Relaxed structures: SrTiF6

In SrTiF6, one Ti atom in 4 was replaced by V, In or Bi. All runs used one cell of 32 atoms, in which the atoms and the lattice relaxed.

SrTiF6 (Fm-3m), relaxed in vdW-DF-C09 (SIESTA):
{"group": "Fm-3m", "cell": {"a": 8.501}, "sites": [["F", "24e", 0, 0, 0.2801], ["Sr", "4a", 0, 0, 0], ["Ti", "4b", 0, 0, 0.5]]}

V substituting for Ti in SrTiF6 (Fm-3m), 1 in 4, spin-polarized, relaxed in r2SCAN (VASP):
{"group": "Pm-3m", "cell": {"a": 8.567}, "sites": [["F", "6e", 0, 0, 0.2812], ["F", "6f", 0.2839, 0.5, 0.5], ["F", "12h", 0, 0.2189, 0.5], ["Sr", "1a", 0, 0, 0], ["Sr", "3c", 0, 0.5, 0.5], ["Ti", "3d", 0, 0, 0.5], ["V", "1b", 0.5, 0.5, 0.5]]}

V substituting for Ti in SrTiF6 (Fm-3m), 1 in 4, spin-polarized, relaxed in PBEsol (GPAW):
{"group": "Pm-3m", "cell": {"a": 8.538}, "sites": [["F", "6e", 0, 0, 0.2806], ["F", "6f", 0.2829, 0.5, 0.5], ["F", "12h", 0, 0.2195, 0.5], ["Sr", "1a", 0, 0, 0], ["Sr", "3c", 0, 0.5, 0.5], ["Ti", "3d", 0, 0, 0.5], ["V", "1b", 0.5, 0.5, 0.5]]}

V substituting for Ti in SrTiF6 (Fm-3m), 1 in 4, spin-polarized, relaxed in vdW-DF-C09 (SIESTA):
{"group": "Pm-3m", "cell": {"a": 8.484}, "sites": [["F", "6e", 0, 0, 0.2798], ["F", "6f", 0.2824, 0.5, 0.5], ["F", "12h", 0, 0.2202, 0.5], ["Sr", "1a", 0, 0, 0], ["Sr", "3c", 0, 0.5, 0.5], ["Ti", "3d", 0, 0, 0.5], ["V", "1b", 0.5, 0.5, 0.5]]}

In substituting for Ti in SrTiF6 (Fm-3m), 1 in 4, spin-polarized, relaxed in r2SCAN (VASP):
{"group": "Pm-3m", "cell": {"a": 8.669}, "sites": [["F", "6e", 0, 0, 0.2827], ["F", "6f", 0.2654, 0.5, 0.5], ["F", "12h", 0, 0.2167, 0.5], ["In", "1b", 0.5, 0.5, 0.5], ["Sr", "1a", 0, 0, 0], ["Sr", "3c", 0, 0.5, 0.5], ["Ti", "3d", 0, 0, 0.5]]}

In substituting for Ti in SrTiF6 (Fm-3m), 1 in 4, spin-polarized, relaxed in PBEsol (GPAW):
{"group": "Pm-3m", "cell": {"a": 8.636}, "sites": [["F", "6e", 0, 0, 0.2819], ["F", "6f", 0.2649, 0.5, 0.5], ["F", "12h", 0, 0.2173, 0.5], ["In", "1b", 0.5, 0.5, 0.5], ["Sr", "1a", 0, 0, 0], ["Sr", "3c", 0, 0.5, 0.5], ["Ti", "3d", 0, 0, 0.5]]}

In substituting for Ti in SrTiF6 (Fm-3m), 1 in 4, spin-polarized, relaxed in vdW-DF-C09 (SIESTA):
{"group": "Pm-3m", "cell": {"a": 8.61}, "sites": [["F", "6e", 0, 0, 0.2816], ["F", "6f", 0.2629, 0.5, 0.5], ["F", "12h", 0, 0.2177, 0.5], ["In", "1b", 0.5, 0.5, 0.5], ["Sr", "1a", 0, 0, 0], ["Sr", "3c", 0, 0.5, 0.5], ["Ti", "3d", 0, 0, 0.5]]}

Bi substituting for Ti in SrTiF6 (Fm-3m), 1 in 4, spin-polarized, relaxed in r2SCAN (VASP):
{"group": "R-3", "cell": {"a": 10.849, "c": 15.657}, "sites": [["Bi", "3b", 0, 0, 0.5], ["F", "18f", 0.011, 0.6486, 0.4325], ["F", "18f", 0.022, 0.8558, 0.5828], ["F", "18f", 0.0227, 0.1957, 0.7635], ["F", "18f", 0.0342, 0.8426, 0.9061], ["Sr", "3a", 0, 0, 0], ["Sr", "9e", 0, 0.5, 0], ["Ti", "9d", 0, 0.5, 0.5]]}

Bi substituting for Ti in SrTiF6 (Fm-3m), 1 in 4, spin-polarized, relaxed in PBEsol (GPAW):
{"group": "R-3", "cell": {"a": 11.94, "c": 15.002}, "sites": [["Bi", "3b", 0, 0, 0.5], ["F", "18f", 0.0076, 0.7354, 0.7741], ["F", "18f", 0.0127, 0.1507, 0.4173], ["F", "18f", 0.0309, 0.2441, 0.7517], ["F", "18f", 0.0922, 0.9042, 0.9075], ["Sr", "3a", 0, 0, 0], ["Sr", "9e", 0, 0.5, 0], ["Ti", "9d", 0, 0.5, 0.5]]}

Bi substituting for Ti in SrTiF6 (Fm-3m), 1 in 4, spin-polarized, relaxed in vdW-DF-C09 (SIESTA):
{"group": "R-3", "cell": {"a": 10.269, "c": 15.563}, "sites": [["Bi", "3b", 0, 0, 0.5], ["F", "18f", 0.0086, 0.3538, 0.5683], ["F", "18f", 0.0163, 0.8208, 0.9073], ["F", "18f", 0.0237, 0.1763, 0.7646], ["F", "18f", 0.0419, 0.86, 0.5865], ["Sr", "3a", 0, 0, 0], ["Sr", "9e", 0, 0.5, 0], ["Ti", "9d", 0, 0.5, 0.5]]}
